Relaxed structures from a DFT study of these cases:
- Al vacancy in PdAl (P213)
- interstitial Pd in PdAl (P213)
- interstitial Al in PdAl (P213)
- Pd on Al's site in PdAl (P213)
- Pd vacancy in PdAl (P213)
- Al on Pd's site in PdAl (P213)

They can include metastable forms and reference structures, such as a clean host or a free molecule. Learned potentials proposed many of the starting structures, and made any amorphous part.

A periodic cell (109 Al and 108 Pd atoms), relaxed in r2SCAN:
217
Lattice="14.5972 0 0 0 14.5972 0 0 0 14.5972" pbc="T T T"
Pd 0.74 0.706 0.694
Pd 5.598 0.718 0.709
Pd 10.453 0.703 0.701
Al 1.727 3.177 0.709
Al 6.561 3.187 0.741
Al 11.383 3.169 0.701
Pd 0.724 5.56 0.739
Pd 5.611 5.592 0.701
Pd 10.45 5.581 0.715
Al 6.551 8.062 0.748
Pd 0.727 10.458 0.723
Pd 5.592 10.455 0.713
Pd 10.454 10.453 0.72
Al 1.688 12.918 0.748
Al 6.544 12.92 0.75
Al 11.415 12.915 0.747
Al 1.688 8.06 0.753
Al 11.409 8.062 0.754
Pd 13.878 3.072 1.532
Al 12.891 5.636 1.617
Al 3.25 5.654 1.641
Al 12.922 0.729 1.661
Al 3.207 0.759 1.664
Al 8.058 0.75 1.67
Pd 4.192 3.14 1.689
Pd 9.017 3.145 1.71
Al 8.059 5.627 1.668
Pd 4.165 8.034 1.711
Pd 9.015 8.021 1.71
Pd 13.89 8.021 1.712
Al 3.201 10.496 1.669
Al 8.053 10.484 1.668
Al 12.926 10.496 1.667
Pd 4.152 12.885 1.709
Pd 9.016 12.87 1.697
Pd 13.887 12.89 1.708
Al 10.481 1.602 3.13
Al 0.785 1.651 3.15
Pd 1.914 4.14 3.083
Pd 6.584 4.146 3.138
Pd 11.427 4.13 3.111
Pd 1.735 9.03 3.148
Pd 6.582 9.01 3.149
Pd 11.454 9.015 3.145
Pd 1.726 13.881 3.139
Pd 6.579 13.873 3.145
Pd 11.462 13.861 3.145
Al 5.646 1.668 3.181
Al 5.638 6.547 3.181
Al 0.836 6.601 3.176
Al 10.484 6.551 3.179
Al 0.774 11.429 3.179
Al 5.619 11.404 3.184
Al 10.486 11.397 3.184
Al 14.225 4.144 3.601
Pd 3.172 1.713 4.141
Al 4.184 4.093 4.121
Al 8.922 4.144 4.095
Pd 8.02 6.585 4.149
Pd 12.906 6.619 4.121
Al 4.12 8.983 4.11
Al 8.973 8.976 4.104
Al 13.866 9.029 4.078
Pd 8.006 11.424 4.139
Pd 3.16 11.452 4.143
Pd 12.898 11.458 4.127
Al 4.114 13.841 4.103
Al 8.945 13.786 4.076
Al 13.837 13.879 4.101
Pd 8.044 1.713 4.17
Pd 12.885 1.85 4.164
Pd 3.175 6.586 4.157
Al 12.579 4.457 5.272
Pd 10.388 0.524 5.591
Pd 0.723 0.73 5.563
Pd 5.583 0.716 5.58
Al 10.909 2.811 5.589
Al 1.68 3.202 5.603
Al 6.494 3.188 5.614
Pd 0.588 5.566 5.58
Pd 5.577 5.603 5.593
Pd 10.417 5.608 5.601
Al 1.708 8.069 5.617
Al 6.539 8.063 5.621
Al 11.4 8.113 5.586
Pd 0.749 10.494 5.569
Pd 5.585 10.45 5.586
Pd 10.443 10.451 5.584
Al 1.686 12.942 5.611
Al 6.533 12.907 5.618
Al 11.425 12.852 5.637
Al 3.19 0.756 6.537
Al 12.908 0.757 6.528
Al 3.157 5.629 6.533
Al 3.196 10.499 6.541
Al 8.046 10.474 6.543
Al 12.919 10.542 6.542
Al 8.013 0.71 6.553
Pd 4.129 3.156 6.584
Al 8.007 5.652 6.561
Pd 4.145 8.022 6.582
Pd 9.015 8.018 6.585
Pd 13.963 8.198 6.574
Pd 8.994 12.843 6.59
Pd 4.15 12.888 6.578
Pd 13.889 12.906 6.574
Pd 13.959 3.076 6.655
Pd 8.837 3.156 6.658
Al 12.893 6.126 6.919
Pd 11.468 4.15 7.881
Pd 1.708 4.167 8.015
Pd 6.541 4.161 8.041
Pd 1.732 9.036 8.032
Pd 6.577 9.007 8.019
Pd 11.475 8.991 8.017
Pd 1.721 13.876 8.015
Pd 6.563 13.863 8.025
Pd 11.445 13.863 8.017
Al 0.787 1.651 8.079
Al 5.615 1.678 8.055
Al 10.454 1.652 8.08
Al 0.787 6.58 8.078
Al 5.606 6.551 8.066
Al 10.434 6.555 8.128
Al 0.763 11.42 8.052
Al 5.619 11.402 8.055
Al 10.486 11.389 8.062
Pd 3.159 1.715 9.013
Pd 7.999 1.698 9.024
Pd 12.868 1.715 9
Al 4.093 4.119 8.979
Al 8.966 4.113 9.001
Al 13.833 4.127 8.974
Pd 3.154 6.591 9.018
Pd 8.005 6.582 9.028
Al 4.117 8.982 8.98
Al 8.975 8.977 8.98
Al 13.858 9.022 9.02
Pd 3.157 11.447 9.015
Pd 8.014 11.437 9.013
Pd 12.885 11.452 9.014
Al 4.108 13.84 8.976
Al 8.969 13.828 8.971
Al 13.842 13.845 8.974
Pd 12.896 6.647 9.206
Pd 5.588 0.715 10.449
Pd 10.444 0.712 10.447
Al 11.406 3.198 10.449
Pd 0.723 0.717 10.451
Al 1.682 3.194 10.483
Al 6.536 3.189 10.488
Pd 0.725 5.59 10.464
Pd 5.583 5.588 10.453
Pd 10.45 5.574 10.467
Al 1.679 8.066 10.5
Al 6.539 8.062 10.493
Al 11.381 8.09 10.542
Pd 0.733 10.472 10.464
Pd 5.591 10.454 10.452
Pd 10.45 10.456 10.455
Al 1.684 12.927 10.487
Al 6.545 12.919 10.491
Al 11.408 12.921 10.486
Al 8.053 0.75 11.409
Al 3.195 0.754 11.4
Al 12.916 0.752 11.386
Pd 9.013 3.148 11.438
Pd 13.879 3.146 11.421
Pd 4.147 3.152 11.442
Al 3.194 5.627 11.407
Al 8.052 5.62 11.412
Pd 4.15 8.021 11.444
Al 3.199 10.49 11.408
Al 8.055 10.491 11.408
Al 12.923 10.502 11.42
Pd 4.149 12.886 11.442
Pd 9.014 12.883 11.443
Pd 13.883 12.885 11.44
Al 12.942 5.61 11.475
Pd 9.002 8.019 11.457
Pd 13.895 8.041 11.485
Al 0.76 1.675 12.907
Al 5.633 1.675 12.912
Al 10.484 1.664 12.898
Pd 6.585 4.144 12.877
Pd 11.432 4.138 12.869
Pd 1.722 4.15 12.876
Al 0.77 6.549 12.939
Al 5.631 6.546 12.911
Al 10.488 6.549 12.93
Pd 1.72 9.021 12.89
Pd 6.581 9.017 12.884
Pd 11.444 9.029 12.904
Al 0.763 11.416 12.925
Al 5.625 11.411 12.917
Al 10.489 11.416 12.924
Pd 1.723 13.878 12.88
Pd 6.581 13.876 12.883
Pd 11.448 13.875 12.875
Pd 12.874 1.689 13.834
Al 4.128 4.112 13.826
Al 8.972 4.109 13.831
Al 13.847 4.117 13.786
Al 4.115 8.98 13.836
Al 8.973 8.982 13.843
Al 4.116 13.836 13.837
Al 8.974 13.835 13.832
Al 13.846 13.839 13.828
Pd 3.172 1.705 13.855
Pd 8.028 1.711 13.87
Pd 3.162 6.586 13.872
Pd 8.025 6.581 13.874
Pd 12.889 6.592 13.876
Al 13.848 8.989 13.854
Pd 3.16 11.444 13.873
Pd 8.018 11.443 13.873
Pd 12.891 11.45 13.877

A periodic cell (109 Al and 108 Pd atoms), relaxed in r2SCAN:
217
Lattice="14.5972 0 0 0 14.5972 0 0 0 14.5972" pbc="T T T"
Pd 0.742 0.737 0.681
Pd 5.584 0.721 0.707
Pd 10.255 0.727 0.653
Al 11.383 3.216 0.719
Al 1.688 3.265 0.699
Pd 0.707 5.603 0.714
Pd 5.589 5.591 0.714
Pd 10.442 5.583 0.709
Al 11.395 8.035 0.748
Pd 0.715 10.449 0.714
Pd 10.433 10.434 0.718
Pd 5.587 10.454 0.719
Al 1.685 12.912 0.748
Al 11.332 12.863 0.745
Al 6.522 3.198 0.75
Al 1.682 8.067 0.753
Al 6.55 8.06 0.753
Al 6.531 12.917 0.75
Al 12.542 0.723 1.172
Al 3.223 5.678 1.645
Al 12.899 10.435 1.648
Al 3.246 0.722 1.664
Al 7.985 0.774 1.69
Pd 13.881 3.017 1.734
Pd 4.124 3.153 1.739
Pd 8.996 3.154 1.71
Al 8.054 5.623 1.672
Al 12.928 5.586 1.671
Pd 4.162 8.04 1.708
Pd 9.008 8.012 1.712
Pd 13.868 8.006 1.697
Al 3.196 10.488 1.673
Al 8.048 10.481 1.679
Pd 13.86 12.845 1.691
Pd 4.148 12.878 1.718
Pd 8.994 12.879 1.726
Al 14.187 0.41 2.843
Pd 11.445 4.137 3.133
Pd 6.585 4.151 3.149
Pd 11.42 8.971 3.138
Pd 11.58 13.898 3.149
Al 5.675 1.679 3.183
Al 10.487 1.665 3.173
Al 1.261 2.056 3.156
Pd 1.78 4.342 3.16
Al 10.482 6.522 3.181
Al 0.743 6.612 3.206
Al 5.635 6.557 3.188
Pd 1.725 9.013 3.153
Pd 6.583 9.013 3.156
Al 0.769 11.351 3.155
Al 5.629 11.4 3.19
Al 10.46 11.395 3.186
Pd 1.752 13.856 3.17
Pd 6.591 13.861 3.162
Al 8.978 4.111 4.106
Al 13.857 4.11 4.098
Al 4.155 4.156 4.123
Pd 8.019 6.576 4.147
Pd 12.876 6.558 4.143
Al 13.847 8.922 4.112
Al 4.122 8.99 4.112
Al 8.972 8.965 4.111
Pd 12.803 11.266 4.143
Al 4.162 13.812 4.131
Al 9.012 13.835 4.102
Pd 3.331 1.71 4.227
Pd 8.039 1.711 4.154
Pd 12.806 1.791 4.224
Pd 3.175 6.621 4.159
Pd 3.154 11.446 4.154
Pd 8.023 11.442 4.152
Al 13.874 13.336 4.488
Pd 0.699 0.717 5.45
Pd 5.627 0.705 5.61
Pd 10.46 0.7 5.585
Al 1.713 3.214 5.649
Al 6.553 3.189 5.625
Al 11.381 3.216 5.649
Pd 0.723 5.601 5.587
Pd 5.605 5.601 5.595
Pd 10.447 5.588 5.585
Al 11.405 8.044 5.622
Al 1.682 8.075 5.631
Al 6.549 8.061 5.625
Pd 10.437 10.428 5.601
Pd 0.694 10.473 5.586
Pd 5.591 10.457 5.588
Al 6.562 12.913 5.635
Al 11.382 12.884 5.647
Al 1.734 12.909 5.698
Al 8.075 0.748 6.548
Al 12.932 0.74 6.543
Al 3.199 5.636 6.541
Al 8.06 5.624 6.545
Al 12.924 5.619 6.544
Al 3.193 10.486 6.549
Al 8.051 10.482 6.55
Al 3.202 0.753 6.57
Pd 4.169 3.168 6.593
Pd 9.009 3.152 6.583
Pd 13.897 3.152 6.57
Pd 4.154 8.026 6.582
Pd 9.011 8.017 6.584
Pd 13.881 8.012 6.583
Al 12.908 10.443 6.589
Pd 4.163 12.882 6.597
Pd 9.014 12.873 6.588
Pd 13.87 12.817 6.775
Al 0.762 1.669 8.018
Pd 1.724 4.155 8.016
Pd 6.58 4.151 8.019
Pd 11.445 4.15 8.021
Pd 1.719 9.008 8.024
Pd 6.577 9.01 8.021
Pd 11.436 8.992 8.034
Pd 1.719 13.89 8.036
Pd 6.585 13.876 8.022
Pd 11.443 13.874 8.034
Al 5.632 1.678 8.058
Al 10.486 1.673 8.052
Al 0.761 6.543 8.055
Al 5.624 6.545 8.061
Al 10.485 6.537 8.057
Al 0.787 11.374 8.111
Al 5.629 11.402 8.062
Al 10.489 11.398 8.069
Pd 3.155 1.719 9.007
Pd 8.021 1.714 9.012
Pd 12.887 1.721 8.991
Al 4.115 4.117 8.979
Al 8.973 4.112 8.97
Al 13.849 4.115 8.955
Pd 3.154 6.58 9.012
Pd 8.019 6.578 9.011
Pd 12.883 6.579 9.009
Al 4.114 8.972 8.977
Al 8.969 8.974 8.978
Al 13.842 8.962 8.99
Pd 3.167 11.445 9.027
Pd 8.018 11.443 9.013
Al 4.117 13.844 8.982
Al 8.975 13.837 8.976
Al 13.824 13.854 9.045
Pd 12.871 11.423 9.054
Pd 0.736 0.729 10.439
Pd 5.584 0.723 10.447
Pd 10.447 0.717 10.445
Pd 0.721 5.589 10.445
Pd 10.446 5.586 10.45
Al 1.684 3.202 10.468
Al 6.536 3.192 10.481
Al 11.408 3.192 10.477
Pd 5.588 5.588 10.453
Al 1.68 8.047 10.493
Al 11.405 8.048 10.494
Al 6.544 8.053 10.486
Pd 0.725 10.435 10.473
Pd 5.588 10.447 10.453
Pd 10.448 10.443 10.459
Al 1.68 12.915 10.499
Al 6.537 12.918 10.48
Al 11.399 12.915 10.508
Al 3.197 0.757 11.401
Al 8.04 0.755 11.395
Al 12.918 0.75 11.355
Pd 4.14 3.155 11.439
Pd 8.996 3.162 11.425
Pd 13.892 3.177 11.403
Al 3.195 5.629 11.401
Al 8.053 5.628 11.407
Al 12.919 5.625 11.398
Pd 4.15 8.02 11.442
Pd 9.009 8.02 11.442
Pd 13.874 8.014 11.446
Al 3.195 10.482 11.413
Al 8.053 10.484 11.405
Al 12.918 10.475 11.423
Pd 4.144 12.883 11.443
Pd 9.006 12.878 11.441
Pd 13.877 12.872 11.446
Al 0.785 1.698 12.868
Al 5.607 1.679 12.908
Al 10.441 1.69 12.875
Pd 6.571 4.149 12.876
Pd 1.715 4.164 12.867
Pd 11.429 4.161 12.861
Al 0.753 6.549 12.914
Al 5.625 6.544 12.917
Al 10.48 6.546 12.915
Pd 1.714 9.01 12.886
Pd 6.577 9.009 12.88
Pd 11.442 9.006 12.89
Al 0.76 11.402 12.921
Al 5.617 11.402 12.915
Al 10.481 11.404 12.919
Pd 1.719 13.882 12.882
Pd 6.557 13.872 12.868
Pd 11.444 13.904 12.906
Pd 12.887 1.794 13.699
Al 4.111 4.116 13.837
Al 8.961 4.108 13.831
Al 13.844 4.137 13.828
Al 4.115 8.98 13.835
Al 8.968 8.968 13.835
Al 13.84 8.968 13.833
Al 4.109 13.837 13.834
Al 8.919 13.81 13.807
Al 13.875 13.828 13.784
Pd 3.151 1.721 13.876
Pd 7.976 1.727 13.856
Pd 3.153 6.594 13.863
Pd 8.017 6.579 13.876
Pd 12.878 6.574 13.875
Pd 3.154 11.443 13.876
Pd 8.003 11.431 13.877
Pd 12.876 11.443 13.879

A periodic cell (108 Al and 109 Pd atoms), relaxed in r2SCAN:
217
Lattice="14.5972 0 0 0 14.5972 0 0 0 14.5972" pbc="T T T"
Pd 0.82 0.787 0.532
Pd 5.587 0.723 0.71
Pd 10.309 0.729 0.661
Al 1.696 3.246 0.716
Al 6.531 3.195 0.749
Al 11.394 3.215 0.726
Pd 0.722 5.6 0.71
Pd 5.593 5.59 0.716
Pd 10.44 5.589 0.708
Al 11.396 8.035 0.744
Pd 0.731 10.428 0.705
Pd 10.433 10.434 0.711
Pd 5.587 10.452 0.718
Al 6.539 12.92 0.746
Al 11.351 12.881 0.737
Al 1.687 8.058 0.756
Al 6.547 8.06 0.753
Al 1.657 12.94 0.776
Al 12.617 0.758 1.28
Al 12.897 10.396 1.641
Pd 13.81 12.697 1.613
Al 3.214 0.731 1.656
Al 8.009 0.768 1.682
Pd 13.874 3.113 1.699
Pd 4.14 3.155 1.728
Pd 9.001 3.155 1.71
Al 8.055 5.624 1.675
Al 12.928 5.591 1.668
Al 3.218 5.662 1.655
Pd 4.159 8.034 1.711
Pd 9.007 8.015 1.71
Pd 13.872 7.994 1.698
Al 3.193 10.494 1.679
Al 8.049 10.481 1.676
Pd 4.169 12.87 1.702
Pd 8.997 12.874 1.711
Pd 14.211 0.386 2.819
Pd 11.425 4.162 3.131
Pd 11.42 8.972 3.144
Al 5.667 1.674 3.18
Al 10.483 1.666 3.185
Al 1.152 1.98 3.19
Pd 6.585 4.151 3.15
Pd 1.772 4.288 3.162
Al 10.478 6.533 3.184
Al 0.751 6.589 3.201
Al 5.631 6.553 3.188
Pd 1.723 9.011 3.156
Pd 6.585 9.01 3.155
Al 0.777 11.383 3.164
Al 5.634 11.398 3.19
Al 10.471 11.393 3.181
Pd 1.901 13.778 3.22
Pd 6.603 13.863 3.158
Pd 11.484 13.863 3.156
Al 4.146 4.143 4.119
Al 8.972 4.115 4.111
Al 13.845 4.114 4.099
Pd 8.016 6.579 4.148
Pd 12.878 6.562 4.146
Al 13.85 8.93 4.107
Al 4.124 8.977 4.114
Al 8.972 8.967 4.111
Pd 12.823 11.292 4.149
Pd 8.025 11.439 4.149
Al 4.201 13.805 4.133
Al 9.007 13.832 4.102
Pd 3.305 1.716 4.207
Pd 8.036 1.713 4.152
Pd 3.17 6.607 4.156
Pd 3.184 11.414 4.172
Pd 12.732 1.865 4.298
Al 13.84 13.445 4.413
Pd 0.734 0.723 5.546
Pd 5.625 0.711 5.61
Pd 10.436 0.698 5.605
Al 1.707 3.204 5.648
Al 6.547 3.189 5.621
Pd 0.723 5.596 5.588
Pd 5.599 5.597 5.592
Pd 10.438 5.604 5.591
Al 1.684 8.066 5.628
Al 6.547 8.058 5.626
Al 11.409 8.05 5.622
Pd 10.439 10.431 5.597
Pd 0.705 10.457 5.588
Pd 5.594 10.45 5.593
Al 6.562 12.909 5.634
Al 11.382 12.89 5.636
Al 11.356 3.241 5.674
Al 1.717 12.901 5.679
Al 12.931 0.752 6.547
Al 3.196 5.629 6.541
Al 8.051 5.631 6.548
Al 12.919 5.625 6.548
Al 8.051 10.481 6.549
Al 3.205 0.748 6.559
Al 8.064 0.751 6.552
Pd 4.166 3.164 6.591
Pd 8.993 3.158 6.592
Pd 13.899 3.172 6.594
Pd 4.153 8.018 6.584
Pd 9.011 8.019 6.584
Pd 13.88 8.012 6.583
Al 3.197 10.476 6.557
Al 12.911 10.451 6.576
Pd 4.163 12.875 6.597
Pd 9.009 12.872 6.59
Pd 13.868 12.826 6.721
Al 0.765 1.669 8.023
Pd 1.725 4.157 8.022
Pd 6.578 4.151 8.019
Pd 11.439 4.159 8.037
Pd 1.717 9.004 8.023
Pd 6.576 9.009 8.021
Pd 11.438 8.998 8.03
Pd 1.723 13.875 8.033
Pd 6.583 13.874 8.023
Pd 11.442 13.874 8.029
Al 5.63 1.678 8.058
Al 10.482 1.678 8.058
Al 0.758 6.542 8.057
Al 5.622 6.543 8.062
Al 10.482 6.546 8.064
Al 0.778 11.379 8.095
Al 5.629 11.401 8.064
Al 10.489 11.401 8.062
Pd 3.158 1.716 9.005
Pd 8.018 1.715 9.014
Pd 12.884 1.719 8.994
Al 4.116 4.116 8.979
Al 8.966 4.116 8.979
Al 13.846 4.119 8.966
Pd 3.153 6.581 9.013
Pd 8.016 6.581 9.014
Pd 12.882 6.581 9.012
Al 4.113 8.971 8.979
Al 8.968 8.976 8.976
Al 13.842 8.966 8.985
Pd 3.164 11.441 9.023
Pd 8.017 11.444 9.013
Pd 12.874 11.428 9.039
Al 4.116 13.841 8.981
Al 8.974 13.839 8.975
Al 13.829 13.847 9.021
Pd 0.735 0.725 10.427
Pd 5.588 0.722 10.445
Pd 10.447 0.717 10.445
Pd 0.723 5.59 10.447
Al 1.688 3.201 10.468
Al 6.539 3.193 10.483
Al 11.408 3.189 10.483
Pd 5.588 5.588 10.455
Pd 10.446 5.586 10.452
Al 1.68 8.05 10.493
Al 6.541 8.056 10.489
Al 11.404 8.05 10.491
Pd 0.722 10.438 10.467
Pd 10.446 10.444 10.451
Pd 5.584 10.45 10.456
Al 1.677 12.911 10.491
Al 6.537 12.918 10.483
Al 11.402 12.914 10.499
Al 12.923 0.747 11.363
Al 3.199 0.757 11.396
Al 8.045 0.755 11.399
Pd 4.147 3.16 11.436
Pd 9 3.159 11.431
Pd 13.886 3.177 11.405
Al 3.196 5.631 11.401
Al 8.054 5.63 11.408
Al 12.919 5.625 11.4
Pd 4.147 8.023 11.446
Pd 9.009 8.022 11.442
Pd 13.875 8.012 11.442
Al 3.19 10.488 11.416
Al 8.051 10.484 11.404
Al 12.916 10.473 11.409
Pd 4.145 12.882 11.444
Pd 9.007 12.881 11.437
Pd 13.875 12.875 11.444
Al 0.792 1.7 12.829
Al 5.621 1.681 12.906
Al 10.454 1.686 12.884
Pd 1.722 4.164 12.867
Pd 6.579 4.152 12.877
Pd 11.433 4.159 12.864
Al 0.757 6.548 12.914
Al 5.626 6.546 12.917
Al 10.481 6.546 12.914
Pd 1.715 9.011 12.885
Pd 6.574 9.013 12.883
Pd 11.437 9.004 12.883
Al 0.754 11.404 12.927
Al 5.614 11.407 12.921
Al 10.473 11.4 12.909
Pd 1.728 13.866 12.861
Pd 6.563 13.875 12.871
Pd 11.442 13.892 12.89
Pd 12.881 1.775 13.725
Pd 3.183 1.739 13.846
Al 4.121 4.124 13.833
Al 8.968 4.108 13.834
Al 13.849 4.126 13.825
Al 4.109 8.983 13.84
Al 8.966 8.968 13.834
Al 13.841 8.963 13.831
Pd 12.858 11.413 13.847
Al 4.103 13.844 13.837
Al 8.935 13.819 13.812
Al 13.866 13.82 13.816
Pd 7.991 1.723 13.86
Pd 3.157 6.59 13.866
Pd 8.017 6.58 13.877
Pd 12.881 6.572 13.872
Pd 3.148 11.449 13.882
Pd 8.007 11.433 13.873

A periodic cell (107 Al and 108 Pd atoms), relaxed in r2SCAN:
215
Lattice="14.5972 0 0 0 14.5972 0 0 0 14.5972" pbc="T T T"
Pd 0.721 0.721 0.721
Pd 5.585 0.727 0.725
Pd 10.454 0.718 0.72
Pd 0.725 5.585 0.727
Pd 5.586 5.59 0.73
Pd 10.449 5.585 0.723
Pd 0.72 10.454 0.718
Pd 5.585 10.455 0.72
Pd 10.451 10.45 0.72
Al 1.691 3.195 0.788
Al 6.536 3.197 0.776
Al 11.406 3.19 0.753
Al 1.681 8.055 0.759
Al 6.54 8.056 0.76
Al 11.41 8.054 0.758
Al 1.679 12.926 0.752
Al 6.542 12.926 0.761
Al 11.407 12.919 0.755
Al 3.195 0.788 1.691
Al 8.055 0.759 1.681
Al 12.926 0.752 1.679
Pd 13.871 3.145 1.711
Pd 4.146 3.183 1.713
Pd 9.017 3.151 1.712
Al 3.202 5.603 1.718
Al 8.047 5.619 1.684
Al 12.922 5.621 1.678
Pd 4.143 8.015 1.721
Pd 9.012 8.015 1.717
Pd 13.884 8.014 1.718
Al 3.192 10.492 1.678
Al 8.055 10.488 1.677
Al 12.921 10.483 1.674
Pd 4.145 12.897 1.716
Pd 9.012 12.885 1.714
Pd 13.877 12.881 1.71
Pd 6.576 9.012 3.149
Pd 1.711 13.871 3.145
Al 0.788 1.691 3.195
Al 5.603 1.718 3.202
Al 10.492 1.678 3.192
Pd 1.713 4.146 3.183
Pd 11.445 4.146 3.154
Pd 6.578 4.168 3.17
Al 0.776 6.536 3.197
Al 5.599 6.52 3.212
Al 10.489 6.541 3.191
Pd 1.712 9.017 3.151
Pd 11.446 9.012 3.153
Al 0.753 11.406 3.19
Al 5.623 11.413 3.189
Al 10.487 11.408 3.19
Pd 6.575 13.89 3.154
Pd 11.447 13.878 3.154
Pd 3.183 1.713 4.146
Pd 8.015 1.721 4.143
Pd 12.897 1.716 4.145
Al 8.965 4.114 4.11
Al 13.853 4.109 4.11
Pd 8.016 6.58 4.145
Pd 12.887 6.575 4.147
Al 4.11 8.965 4.114
Al 8.973 8.976 4.109
Al 13.843 8.972 4.111
Pd 3.154 11.445 4.146
Pd 8.019 11.447 4.146
Pd 12.886 11.445 4.146
Al 8.972 13.846 4.109
Al 13.849 13.845 4.107
Al 4.11 13.853 4.109
Pd 3.17 6.578 4.168
Pd 0.727 0.725 5.585
Pd 5.59 0.73 5.586
Pd 10.455 0.72 5.585
Al 1.718 3.202 5.603
Al 6.52 3.212 5.599
Al 11.413 3.189 5.623
Pd 0.73 5.586 5.59
Pd 5.58 5.58 5.58
Pd 10.454 5.582 5.586
Al 1.684 8.047 5.619
Al 6.533 8.049 5.615
Al 11.409 8.051 5.623
Pd 0.723 10.449 5.585
Pd 10.452 10.448 5.585
Pd 5.586 10.454 5.582
Al 1.678 12.922 5.621
Al 6.544 12.926 5.619
Al 11.408 12.919 5.622
Al 3.197 0.776 6.536
Al 8.056 0.76 6.54
Al 12.926 0.761 6.542
Al 3.212 5.599 6.52
Al 8.049 5.615 6.533
Al 12.926 5.619 6.544
Al 3.191 10.489 6.541
Al 8.054 10.487 6.542
Al 12.922 10.485 6.542
Pd 9.012 3.149 6.576
Pd 4.168 3.17 6.578
Pd 13.89 3.154 6.575
Pd 4.145 8.016 6.58
Pd 9.006 8.012 6.574
Pd 13.881 8.016 6.579
Pd 4.147 12.887 6.575
Pd 9.013 12.884 6.579
Pd 13.877 12.883 6.579
Al 5.619 1.684 8.047
Pd 1.721 4.143 8.015
Pd 6.58 4.145 8.016
Pd 11.447 4.146 8.019
Al 5.615 6.533 8.049
Pd 1.717 9.012 8.015
Pd 6.574 9.006 8.012
Pd 11.444 9.01 8.018
Pd 1.718 13.884 8.014
Pd 6.579 13.881 8.016
Pd 11.448 13.879 8.017
Al 0.759 1.681 8.055
Al 10.488 1.677 8.055
Al 0.76 6.54 8.056
Al 10.487 6.542 8.054
Al 0.758 11.41 8.054
Al 5.623 11.409 8.051
Al 10.489 11.408 8.054
Pd 3.151 1.712 9.017
Pd 8.015 1.717 9.012
Pd 12.885 1.714 9.012
Al 4.114 4.11 8.965
Al 8.976 4.109 8.973
Al 13.846 4.109 8.972
Pd 3.149 6.576 9.012
Pd 8.012 6.574 9.006
Pd 12.884 6.579 9.013
Al 4.109 8.973 8.976
Al 8.971 8.971 8.971
Al 13.843 8.973 8.974
Pd 3.153 11.446 9.012
Pd 8.018 11.444 9.01
Pd 12.885 11.443 9.012
Al 4.111 13.843 8.972
Al 8.974 13.843 8.973
Al 13.844 13.84 8.974
Pd 5.585 0.723 10.449
Pd 10.449 10.449 10.449
Pd 5.585 10.452 10.448
Pd 0.718 0.72 10.454
Pd 10.45 0.72 10.451
Al 1.678 3.192 10.492
Al 6.541 3.191 10.489
Al 11.408 3.19 10.487
Pd 0.72 5.585 10.455
Pd 5.582 5.586 10.454
Pd 10.448 5.585 10.452
Al 1.677 8.055 10.488
Al 6.542 8.054 10.487
Al 11.408 8.054 10.489
Pd 0.72 10.451 10.45
Al 1.674 12.921 10.483
Al 6.542 12.922 10.485
Al 11.407 12.92 10.484
Al 3.19 0.753 11.406
Al 8.054 0.758 11.41
Al 12.919 0.755 11.407
Pd 4.146 3.154 11.445
Pd 9.012 3.153 11.446
Pd 13.878 3.154 11.447
Al 3.189 5.623 11.413
Al 8.051 5.623 11.409
Al 12.919 5.622 11.408
Pd 4.146 8.019 11.447
Pd 9.01 8.018 11.444
Pd 13.879 8.017 11.448
Al 3.19 10.487 11.408
Al 8.054 10.489 11.408
Al 12.92 10.484 11.407
Pd 4.146 12.886 11.445
Pd 9.012 12.885 11.443
Pd 13.876 12.882 11.443
Al 0.752 1.679 12.926
Al 5.621 1.678 12.922
Al 10.483 1.674 12.921
Pd 1.716 4.145 12.897
Pd 6.575 4.147 12.887
Pd 11.445 4.146 12.886
Al 0.761 6.542 12.926
Al 5.619 6.544 12.926
Al 10.485 6.542 12.922
Pd 1.714 9.012 12.885
Pd 6.579 9.013 12.884
Pd 11.443 9.012 12.885
Al 0.755 11.407 12.919
Al 5.622 11.408 12.919
Al 10.484 11.407 12.92
Pd 1.71 13.877 12.881
Pd 6.579 13.877 12.883
Pd 11.443 13.876 12.882
Al 8.972 4.111 13.843
Al 13.845 4.107 13.849
Al 4.109 8.972 13.846
Al 8.973 8.974 13.843
Al 13.84 8.974 13.844
Al 4.107 13.849 13.845
Al 8.974 13.844 13.84
Al 13.84 13.84 13.84
Pd 3.145 1.711 13.871
Pd 8.014 1.718 13.884
Pd 12.881 1.71 13.877
Al 4.109 4.11 13.853
Pd 3.154 6.575 13.89
Pd 8.016 6.579 13.881
Pd 12.883 6.579 13.877
Pd 3.154 11.447 13.878
Pd 8.017 11.448 13.879
Pd 12.882 11.443 13.876
